Relaxed surfaces of Ta19Nb4Pb2 (P4/mmm)

Miller indices refer to the conventional cell with roughly a = 3.3 Å, c = 43.2 Å. A slab's termination, or an adsorbate's site, needn't be the most stable one. Unless it was free, the lattice is the bulk crystal's, which may come from another functional.

A (001) slab (4 Nb, 2 Pb and 19 Ta atoms), relaxed in r2SCAN:
25
Lattice="3.3249 0 0 0 3.3249 0 0 0 54.6935" pbc="T T F"
Pb 0 0 7.422
Nb 1.662 1.662 9.425
Nb 0 0 10.91
Ta 1.662 1.662 12.531
Ta 0 0 14.218
Ta 1.662 1.662 15.839
Ta 0 0 17.483
Ta 1.662 1.662 19.139
Ta 0 0 20.775
Ta 1.662 1.662 22.417
Ta 0 0 24.062
Ta 1.662 1.662 25.702
Ta 0 0 27.347
Ta 1.662 1.662 28.991
Ta 0 0 30.631
Ta 1.662 1.662 32.276
Ta 0 0 33.918
Ta 1.662 1.662 35.555
Ta 0 0 37.21
Ta 1.662 1.662 38.854
Ta 0 0 40.475
Ta 1.662 1.662 42.163
Nb 0 0 43.784
Nb 1.662 1.662 45.269
Pb 0 0 47.272

A (110) slab (20 Nb, 10 Pb and 95 Ta atoms), relaxed in r2SCAN:
125
Lattice="4.7021 0 0 0 42.9044 0 0 0 24.3042" pbc="T T F"
Pb 2.351 19.408 6.84
Pb 2.351 23.496 6.84
Nb 0 17.641 7.317
Nb 0 25.264 7.317
Nb 2.351 16.274 7.496
Nb 2.351 26.631 7.496
Ta 2.351 0 7.586
Ta 0 1.649 7.58
Ta 2.351 3.28 7.581
Ta 0 4.924 7.588
Ta 2.351 6.588 7.581
Ta 0 8.197 7.6
Ta 2.351 9.848 7.618
Ta 0 11.518 7.605
Ta 2.351 13.039 7.594
Ta 0 14.695 7.593
Ta 0 28.21 7.593
Ta 2.351 29.865 7.594
Ta 0 31.386 7.605
Ta 2.351 33.057 7.618
Ta 0 34.707 7.6
Ta 2.351 36.317 7.581
Ta 0 37.981 7.588
Ta 2.351 39.624 7.581
Ta 0 41.256 7.58
Pb 0 19.83 9.486
Pb 0 23.075 9.486
Nb 2.351 17.971 9.665
Nb 2.351 24.933 9.665
Ta 0 0 9.805
Ta 2.351 1.641 9.816
Ta 0 3.277 9.818
Ta 2.351 4.923 9.807
Ta 0 6.56 9.827
Ta 2.351 8.197 9.831
Ta 0 9.861 9.824
Ta 2.351 14.818 9.848
Nb 0 16.447 9.796
Nb 0 26.458 9.796
Ta 2.351 28.086 9.848
Ta 0 33.044 9.824
Ta 2.351 34.707 9.831
Ta 0 36.345 9.827
Ta 2.351 37.981 9.807
Ta 0 39.627 9.818
Ta 2.351 41.263 9.816
Ta 2.351 11.499 9.86
Ta 0 13.14 9.877
Ta 0 29.765 9.877
Ta 2.351 31.405 9.86
Ta 2.351 0 12.152
Ta 0 1.636 12.152
Ta 2.351 3.281 12.152
Ta 0 4.918 12.152
Ta 2.351 6.545 12.152
Ta 0 8.192 12.152
Ta 2.351 9.852 12.152
Ta 0 11.501 12.152
Ta 2.351 13.171 12.152
Ta 0 14.928 12.152
Nb 2.351 16.564 12.152
Nb 0 18.061 12.152
Pb 2.351 19.864 12.152
Pb 2.351 23.041 12.152
Nb 0 24.843 12.152
Nb 2.351 26.34 12.152
Ta 0 27.977 12.152
Ta 2.351 29.734 12.152
Ta 0 31.404 12.152
Ta 2.351 33.053 12.152
Ta 0 34.712 12.152
Ta 2.351 36.359 12.152
Ta 0 37.987 12.152
Ta 2.351 39.624 12.152
Ta 0 41.269 12.152
Ta 2.351 11.499 14.444
Ta 0 13.14 14.427
Ta 0 29.765 14.427
Ta 2.351 31.405 14.444
Ta 0 0 14.499
Ta 2.351 1.641 14.488
Ta 0 3.277 14.487
Ta 2.351 4.923 14.497
Ta 0 6.56 14.477
Ta 2.351 8.197 14.473
Ta 0 9.861 14.48
Ta 2.351 14.818 14.456
Nb 0 16.447 14.509
Nb 0 26.458 14.509
Ta 2.351 28.086 14.456
Ta 0 33.044 14.48
Ta 2.351 34.707 14.473
Ta 0 36.345 14.477
Ta 2.351 37.981 14.497
Ta 0 39.627 14.487
Ta 2.351 41.263 14.488
Nb 2.351 17.971 14.639
Nb 2.351 24.933 14.639
Pb 0 19.83 14.819
Pb 0 23.075 14.819
Ta 2.351 0 16.718
Ta 0 1.649 16.725
Ta 2.351 3.28 16.723
Ta 0 4.924 16.716
Ta 2.351 6.588 16.724
Ta 0 8.197 16.704
Ta 2.351 9.848 16.687
Ta 0 11.518 16.699
Ta 2.351 13.039 16.71
Ta 0 14.695 16.711
Ta 0 28.21 16.711
Ta 2.351 29.865 16.71
Ta 0 31.386 16.699
Ta 2.351 33.057 16.687
Ta 0 34.707 16.704
Ta 2.351 36.317 16.724
Ta 0 37.981 16.716
Ta 2.351 39.624 16.723
Ta 0 41.256 16.725
Nb 2.351 16.274 16.809
Nb 2.351 26.631 16.809
Nb 0 17.641 16.987
Nb 0 25.264 16.987
Pb 2.351 19.408 17.464
Pb 2.351 23.496 17.464

A (112) slab (20 Nb, 10 Pb and 95 Ta atoms), relaxed in r2SCAN with the first 55 atoms held:
125
Lattice="4.7021 0 0 0 43.1613 0 0 0 28.5834" pbc="T T F"
Pb 0 19.266 11.785
Ta 0 40.762 11.776
Ta 2.351 42.393 11.955
Ta 0 0.863 12.133
Pb 0 22.358 12.124
Ta 2.351 2.494 12.312
Nb 2.351 24.324 12.34
Ta 0 4.126 12.491
Nb 0 25.824 12.504
Ta 2.351 5.756 12.67
Ta 2.351 27.411 12.678
Ta 0 7.384 12.848
Ta 0 29.099 12.863
Ta 2.351 9.024 13.028
Ta 2.351 30.713 13.04
Ta 0 10.655 13.207
Ta 0 32.344 13.218
Ta 2.351 12.269 13.384
Ta 2.351 33.985 13.398
Ta 0 13.957 13.569
Ta 0 35.613 13.577
Nb 2.351 15.545 13.743
Ta 2.351 37.242 13.755
Nb 0 17.044 13.907
Ta 0 38.875 13.934
Pb 2.351 19.01 14.122
Ta 2.351 40.505 14.113
Ta 0 42.137 14.292
Ta 2.351 0.607 14.471
Pb 2.351 22.102 14.461
Ta 0 2.238 14.649
Nb 0 24.068 14.677
Ta 2.351 3.87 14.828
Nb 2.351 25.567 14.841
Ta 0 5.499 15.007
Ta 0 27.155 15.015
Ta 2.351 7.127 15.185
Ta 2.351 28.843 15.2
Ta 0 8.768 15.365
Ta 0 30.457 15.377
Ta 2.351 10.399 15.544
Ta 2.351 32.088 15.556
Ta 0 12.013 15.721
Ta 0 33.729 15.735
Ta 2.351 13.701 15.906
Ta 2.351 35.357 15.914
Nb 0 15.289 16.08
Ta 0 36.986 16.092
Nb 2.351 16.788 16.244
Ta 2.351 38.618 16.271
Ta 0 40.249 16.45
Pb 0 18.754 16.459
Ta 2.351 41.881 16.629
Ta 0 0.351 16.808
Pb 0 21.846 16.798
Pb 0 23.716 6.742
Nb 2.351 25.261 7.534
Nb 0 26.583 7.89
Ta 2.351 28.145 8.133
Ta 0 29.773 8.308
Ta 2.351 31.261 8.485
Ta 0 32.907 8.688
Ta 2.351 34.526 8.858
Ta 0 36.116 9.023
Ta 2.351 37.759 9.212
Ta 0 39.379 9.381
Pb 2.351 22.947 9.519
Ta 2.351 41.001 9.558
Ta 0 42.637 9.739
Ta 2.351 1.109 9.917
Nb 0 24.656 9.872
Ta 0 2.734 10.094
Nb 2.351 26.164 10.159
Ta 2.351 4.366 10.273
Ta 0 6.01 10.45
Ta 0 27.766 10.387
Ta 2.351 7.617 10.633
Ta 2.351 29.408 10.585
Ta 0 31.014 10.749
Ta 0 9.266 10.816
Ta 2.351 32.626 10.901
Ta 2.351 10.91 10.985
Ta 0 34.262 11.091
Ta 0 12.47 11.16
Ta 2.351 35.881 11.267
Ta 2.351 14.184 11.359
Nb 0 15.718 11.439
Ta 0 37.504 11.431
Nb 2.351 17.176 11.615
Ta 2.351 39.136 11.615
Ta 2.351 1.976 16.969
Nb 2.351 23.936 16.968
Nb 0 25.394 17.145
Ta 0 3.608 17.152
Ta 2.351 26.928 17.225
Ta 2.351 5.232 17.316
Ta 0 28.642 17.423
Ta 0 6.85 17.492
Ta 2.351 30.203 17.599
Ta 2.351 8.487 17.683
Ta 0 10.098 17.835
Ta 0 31.846 17.768
Ta 2.351 11.704 17.998
Ta 2.351 33.496 17.95
Ta 0 35.102 18.134
Ta 0 13.347 18.197
Ta 2.351 36.747 18.31
Nb 2.351 14.948 18.424
Ta 0 38.378 18.49
Nb 0 16.457 18.712
Ta 2.351 40.003 18.666
Ta 0 41.637 18.845
Ta 2.351 0.111 19.025
Pb 2.351 18.165 19.065
Ta 0 1.733 19.202
Ta 2.351 3.354 19.372
Ta 0 4.996 19.56
Ta 2.351 6.586 19.725
Ta 0 8.205 19.896
Ta 2.351 9.851 20.098
Ta 0 11.34 20.275
Ta 2.351 12.967 20.45
Nb 0 14.529 20.694
Nb 2.351 15.851 21.049
Pb 0 17.396 21.842

A (113) slab (20 Nb, 10 Pb and 95 Ta atoms), relaxed in r2SCAN with the first 79 atoms held:
125
Lattice="4.7021 0 0 2.3511 43.4803 0 0 0 30.6348" pbc="T T F"
Ta 2.351 5.332 11.742
Ta 4.702 33.863 11.667
Ta 2.351 35.479 11.933
Ta 4.702 6.948 12.008
Pb 4.702 21.94 12.09
Ta 4.702 37.096 12.199
Ta 2.351 8.577 12.276
Nb 2.351 23.892 12.411
Ta 4.702 10.195 12.542
Ta 2.351 38.716 12.465
Nb 4.702 25.38 12.655
Ta 4.702 40.335 12.731
Ta 2.351 11.798 12.805
Ta 2.351 26.956 12.914
Ta 2.351 41.955 12.997
Ta 4.702 13.473 13.081
Ta 4.702 28.631 13.19
Ta 2.351 0.094 13.264
Nb 2.351 15.049 13.34
Ta 4.702 1.713 13.53
Ta 2.351 30.234 13.453
Nb 4.702 16.538 13.584
Ta 4.702 31.853 13.719
Ta 2.351 3.333 13.796
Pb 2.351 18.489 13.905
Ta 2.351 33.481 13.987
Ta 4.702 4.951 14.062
Ta 2.351 6.567 14.328
Ta 4.702 35.097 14.253
Pb 2.351 21.559 14.41
Ta 2.351 36.715 14.519
Ta 4.702 8.195 14.595
Nb 4.702 23.51 14.731
Ta 4.702 38.335 14.785
Ta 2.351 9.814 14.862
Nb 2.351 24.998 14.975
Ta 4.702 11.417 15.125
Ta 2.351 39.954 15.051
Ta 4.702 26.575 15.234
Ta 4.702 41.573 15.317
Ta 2.351 13.092 15.4
Ta 2.351 28.25 15.51
Ta 2.351 43.193 15.584
Nb 4.702 14.668 15.66
Ta 2.351 1.331 15.85
Ta 4.702 29.852 15.773
Nb 2.351 16.156 15.904
Ta 2.351 31.471 16.039
Ta 4.702 2.952 16.116
Pb 4.702 18.108 16.225
Ta 4.702 33.1 16.307
Ta 2.351 4.569 16.382
Ta 4.702 6.185 16.648
Ta 2.351 34.716 16.573
Pb 4.702 21.177 16.73
Ta 4.702 36.333 16.839
Ta 2.351 7.814 16.915
Nb 2.351 23.129 17.05
Ta 2.351 37.954 17.105
Ta 4.702 9.433 17.182
Nb 4.702 24.617 17.295
Ta 2.351 11.035 17.445
Ta 4.702 39.573 17.371
Ta 2.351 26.193 17.554
Ta 2.351 41.192 17.637
Ta 4.702 12.711 17.72
Ta 4.702 27.869 17.83
Ta 4.702 42.811 17.904
Nb 2.351 14.287 17.979
Ta 2.351 29.471 18.093
Ta 4.702 0.95 18.17
Nb 4.702 15.775 18.224
Ta 2.351 2.57 18.436
Ta 4.702 31.09 18.359
Pb 2.351 17.726 18.545
Ta 2.351 32.718 18.627
Ta 4.702 4.188 18.702
Ta 4.702 34.334 18.893
Ta 2.351 5.804 18.968
Pb 4.702 23.589 6.779
Nb 2.351 25.095 7.651
Nb 4.702 26.389 8.082
Ta 2.35 27.94 8.407
Ta 4.702 29.544 8.668
Ta 2.352 31.016 8.92
Ta 4.7 32.646 9.202
Pb 2.351 22.696 9.521
Ta 2.351 34.255 9.465
Ta 4.703 35.84 9.721
Nb 4.702 24.378 9.951
Ta 2.351 37.473 9.997
Nb 2.351 25.852 10.331
Ta 4.701 39.084 10.264
Ta 2.351 40.698 10.526
Ta 4.702 27.434 10.646
Ta 4.702 42.32 10.796
Ta 2.351 29.059 10.93
Ta 4.702 0.458 11.059
Ta 4.702 30.653 11.175
Ta 2.351 2.076 11.324
Ta 2.351 32.252 11.408
Ta 4.703 3.699 11.58
Ta 2.351 35.967 19.055
Ta 4.702 7.415 19.226
Ta 4.702 37.591 19.311
Ta 2.351 9.013 19.46
Ta 2.351 39.209 19.576
Ta 4.702 10.607 19.705
Ta 4.703 40.827 19.839
Ta 2.351 12.232 19.988
Ta 2.351 42.449 20.108
Nb 4.702 13.815 20.304
Ta 2.353 0.582 20.371
Ta 4.702 2.193 20.638
Nb 2.352 15.289 20.684
Ta 2.35 3.827 20.913
Pb 4.702 16.971 21.114
Ta 4.702 5.412 21.17
Ta 2.353 7.021 21.433
Ta 4.702 8.65 21.714
Ta 2.351 10.123 21.967
Ta 4.703 11.727 22.228
Nb 2.351 13.277 22.553
Nb 4.702 14.571 22.984
Pb 2.351 16.078 23.856

A (100) slab (16 Nb, 8 Pb and 76 Ta atoms), relaxed in r2SCAN with the first 50 atoms held:
100
Lattice="3.3249 0 0 0 42.9044 0 0 0 26.5371" pbc="T T F"
Ta 0 0 10.775
Ta 0 3.282 10.775
Ta 0 6.563 10.775
Ta 0 9.851 10.775
Ta 0 13.116 10.775
Nb 0 16.411 10.775
Pb 0 19.897 10.775
Pb 0 23.008 10.775
Nb 0 26.493 10.775
Ta 0 29.789 10.775
Ta 0 33.053 10.775
Ta 0 36.341 10.775
Ta 0 39.623 10.775
Ta 1.662 1.641 12.437
Ta 1.662 4.924 12.437
Ta 1.662 8.201 12.437
Ta 1.662 11.492 12.437
Ta 1.662 14.814 12.437
Nb 1.662 17.919 12.437
Nb 1.662 24.985 12.437
Ta 1.662 28.091 12.437
Ta 1.662 31.413 12.437
Ta 1.662 34.704 12.437
Ta 1.662 37.981 12.437
Ta 1.662 41.263 12.437
Ta 0 0 14.1
Ta 0 3.282 14.1
Ta 0 6.563 14.1
Ta 0 9.851 14.1
Ta 0 13.116 14.1
Nb 0 16.411 14.1
Pb 0 19.897 14.1
Pb 0 23.008 14.1
Nb 0 26.493 14.1
Ta 0 29.789 14.1
Ta 0 33.053 14.1
Ta 0 36.341 14.1
Ta 0 39.623 14.1
Ta 1.662 1.641 15.762
Ta 1.662 4.924 15.762
Ta 1.662 8.201 15.762
Ta 1.662 11.492 15.762
Ta 1.662 14.814 15.762
Nb 1.662 17.919 15.762
Nb 1.662 24.985 15.762
Ta 1.662 28.091 15.762
Ta 1.662 31.413 15.762
Ta 1.662 34.704 15.762
Ta 1.662 37.981 15.762
Ta 1.662 41.263 15.762
Pb 0 19.793 7.194
Pb 0 23.111 7.194
Nb 0 16.392 7.621
Nb 0 26.512 7.621
Ta 0 0 7.677
Ta 0 3.278 7.679
Ta 0 6.566 7.683
Ta 0 9.85 7.68
Ta 0 13.096 7.689
Ta 0 29.809 7.689
Ta 0 33.054 7.68
Ta 0 36.338 7.683
Ta 0 39.627 7.679
Nb 1.662 17.955 8.985
Nb 1.662 24.949 8.985
Ta 1.662 1.64 9.114
Ta 1.662 4.922 9.111
Ta 1.662 8.205 9.116
Ta 1.662 11.49 9.125
Ta 1.662 14.792 9.131
Ta 1.662 28.112 9.131
Ta 1.662 31.414 9.125
Ta 1.662 34.699 9.116
Ta 1.662 37.982 9.111
Ta 1.662 41.264 9.114
Ta 0 0 17.424
Ta 0 3.283 17.424
Ta 0 6.565 17.423
Ta 0 9.845 17.428
Ta 0 13.098 17.413
Nb 0 16.316 17.422
Nb 0 26.589 17.422
Ta 0 29.806 17.413
Ta 0 33.059 17.428
Ta 0 36.339 17.423
Ta 0 39.621 17.424
Pb 0 19.528 17.909
Pb 0 23.377 17.909
Ta 1.662 1.641 18.857
Ta 1.662 4.927 18.859
Ta 1.662 8.194 18.864
Ta 1.662 11.475 18.872
Ta 1.662 31.429 18.872
Ta 1.662 34.71 18.864
Ta 1.662 37.977 18.859
Ta 1.662 41.264 18.857
Ta 1.662 14.66 18.997
Ta 1.662 28.244 18.997
Nb 1.662 17.347 19.237
Nb 1.662 25.558 19.237

A (104) slab (16 Nb, 8 Pb and 76 Ta atoms), relaxed in r2SCAN with the first 37 atoms held:
100
Lattice="3.3249 0 0 0 44.9184 0 0 0 27.4729" pbc="T T F"
Ta 1.662 0.273 11.467
Ta 0 39.996 11.597
Ta 1.662 34.801 11.728
Ta 0 29.602 11.857
Ta 1.662 24.37 11.975
Nb 1.662 13.67 12.139
Pb 0 19.023 12.058
Ta 0 8.59 12.305
Ta 1.662 3.403 12.438
Ta 0 43.131 12.569
Ta 1.662 37.936 12.699
Ta 0 32.743 12.83
Ta 1.662 27.543 12.959
Nb 0 22.352 13.09
Nb 0 11.737 13.281
Ta 1.662 6.547 13.412
Ta 0 1.347 13.541
Ta 1.662 41.072 13.671
Ta 0 35.877 13.802
Ta 1.662 30.686 13.933
Ta 0 25.5 14.066
Nb 1.662 20.419 14.231
Pb 0 15.067 14.313
Ta 1.662 9.719 14.396
Ta 0 4.487 14.514
Ta 1.662 44.207 14.643
Ta 0 39.012 14.773
Ta 1.662 33.816 14.903
Ta 0 28.618 15.032
Pb 0 18.038 15.234
Ta 1.662 23.386 15.151
Nb 1.662 12.686 15.315
Ta 0 7.606 15.481
Ta 1.662 2.419 15.614
Ta 0 42.146 15.745
Ta 1.662 36.952 15.875
Ta 0 31.759 16.006
Ta 0 37.888 7.7
Pb 0 16.763 7.814
Ta 1.662 32.715 7.815
Ta 0 27.559 7.943
Nb 1.662 22.347 8.226
Ta 1.662 11.653 8.258
Ta 0 6.466 8.408
Pb 0 19.855 8.432
Ta 1.662 35.83 8.525
Ta 1.662 1.278 8.558
Ta 0 40.972 8.644
Ta 0 30.65 8.655
Nb 1.662 14.397 8.766
Ta 1.662 25.489 8.793
Ta 0 9.551 9.115
Ta 1.662 4.405 9.25
Ta 0 44.136 9.398
Ta 1.662 38.899 9.556
Ta 0 33.715 9.65
Ta 1.662 28.542 9.783
Nb 0 23.452 9.927
Nb 0 12.649 10.131
Ta 1.662 7.506 10.238
Ta 0 2.314 10.377
Ta 1.662 42.074 10.486
Ta 0 36.847 10.589
Ta 1.662 31.661 10.702
Nb 1.662 21.31 10.834
Pb 0 15.939 10.929
Ta 0 26.498 10.854
Ta 1.662 10.653 11.196
Ta 0 5.457 11.303
Ta 1.662 26.572 16.174
Nb 0 21.377 16.278
Nb 0 10.723 16.531
Ta 1.662 5.549 16.629
Ta 0 0.366 16.772
Ta 1.662 40.1 16.885
Ta 0 34.872 16.986
Ta 1.662 29.717 17.097
Ta 0 24.541 17.223
Ta 1.662 8.626 17.518
Nb 1.662 19.484 17.536
Ta 0 3.483 17.685
Pb 0 13.761 17.717
Ta 1.662 43.23 17.822
Ta 0 38.045 17.918
Ta 1.662 32.8 18.071
Ta 0 27.596 18.224
Ta 1.662 22.438 18.316
Pb 0 17.083 18.532
Ta 0 6.514 18.69
Nb 1.662 11.433 18.716
Ta 1.662 1.371 18.819
Ta 1.662 35.966 18.827
Ta 0 30.733 18.92
Ta 0 41.112 18.95
Ta 1.662 25.539 19.067
Nb 0 20.492 19.323
Ta 1.662 4.46 19.543
Nb 0 9.465 19.493
Ta 0 44.226 19.662
Ta 1.662 39.056 19.773

A (104) slab (16 Nb, 8 Pb and 76 Ta atoms), relaxed in r2SCAN with the first 37 atoms held:
100
Lattice="3.3249 0 0 0 44.9184 0 0 0 27.4726" pbc="T T F"
Ta 0 8.425 11.469
Ta 1.662 3.226 11.598
Ta 0 42.95 11.728
Ta 1.662 37.754 11.858
Ta 0 32.556 11.987
Ta 1.662 27.323 12.105
Pb 0 21.976 12.188
Nb 1.662 16.624 12.27
Ta 0 11.543 12.435
Ta 1.662 6.356 12.568
Ta 0 1.166 12.699
Ta 1.662 40.89 12.83
Ta 0 35.696 12.96
Ta 1.662 30.496 13.089
Nb 0 25.306 13.22
Nb 0 14.691 13.411
Ta 1.662 9.5 13.542
Ta 0 4.3 13.671
Ta 1.662 44.025 13.802
Ta 0 38.83 13.932
Ta 1.662 33.64 14.063
Ta 0 28.453 14.196
Pb 0 18.02 14.443
Nb 1.662 23.373 14.362
Ta 1.662 12.673 14.526
Ta 0 7.441 14.645
Ta 1.662 2.242 14.774
Ta 0 41.965 14.904
Ta 1.662 36.77 15.034
Ta 0 31.571 15.163
Ta 1.662 26.339 15.281
Nb 1.662 15.639 15.445
Pb 0 20.992 15.364
Ta 0 10.559 15.611
Ta 1.662 5.372 15.744
Ta 0 0.181 15.875
Ta 1.662 39.905 16.006
Ta 1.662 1.112 7.699
Ta 0 40.851 7.815
Pb 0 19.717 7.947
Ta 1.662 35.673 7.945
Ta 0 30.513 8.074
Ta 1.662 14.607 8.39
Nb 1.662 25.299 8.357
Ta 0 43.974 8.525
Ta 1.662 4.193 8.645
Ta 0 9.414 8.558
Pb 0 22.809 8.565
Ta 1.662 38.786 8.659
Ta 0 33.607 8.79
Nb 1.662 17.354 8.9
Ta 1.662 28.442 8.923
Ta 0 12.505 9.247
Ta 1.662 7.352 9.395
Ta 0 2.123 9.556
Ta 1.662 41.857 9.649
Ta 0 36.673 9.783
Ta 1.662 31.496 9.913
Nb 0 26.406 10.057
Nb 0 15.604 10.262
Ta 1.662 10.463 10.377
Ta 0 5.3 10.486
Ta 1.662 0.072 10.59
Ta 0 39.805 10.702
Ta 1.662 34.617 10.84
Nb 1.662 24.264 10.965
Ta 0 29.451 10.985
Pb 0 18.896 11.062
Ta 1.662 13.609 11.326
Ta 0 34.718 16.183
Ta 1.662 29.526 16.306
Nb 0 24.332 16.409
Nb 0 13.678 16.661
Ta 1.662 8.505 16.765
Ta 0 3.324 16.887
Ta 1.662 43.017 16.986
Ta 0 37.858 17.098
Ta 1.662 32.668 17.241
Ta 0 27.495 17.353
Ta 1.662 11.581 17.646
Nb 1.662 22.439 17.667
Ta 0 6.442 17.818
Pb 0 16.715 17.848
Ta 1.662 1.267 17.916
Ta 0 40.945 18.073
Ta 1.662 35.742 18.222
Ta 1.662 25.393 18.448
Ta 0 30.544 18.358
Pb 0 20.036 18.659
Ta 0 9.473 18.825
Nb 1.662 14.387 18.847
Ta 0 44.108 18.83
Ta 1.662 38.877 18.92
Ta 1.662 4.326 18.956
Ta 0 33.675 19.075
Ta 1.662 28.487 19.201
Nb 0 23.446 19.454
Nb 0 12.421 19.623
Ta 1.662 7.418 19.673
Ta 0 2.268 19.775
